Relaxed surfaces of Sc3Mo4 (I4/mmm)

Miller indices refer to the conventional cell with roughly a = 3.2 Å, c = 25.1 Å. A slab's termination, or an adsorbate's site, needn't be the most stable one. Unless it was free, the lattice is the bulk crystal's, which may come from another functional.

A (001) slab (4 Mo and 3 Sc atoms), relaxed in PBEsol:
7
Lattice="3.1734 0 0 0 3.1734 0 0 0 24.8762" pbc="T T F"
Sc 0 0 7.504
Mo 1.587 1.587 9.199
Mo 0 0 10.576
Sc 1.587 1.587 12.438
Mo 0 0 14.3
Mo 1.587 1.587 15.677
Sc 0 0 17.372
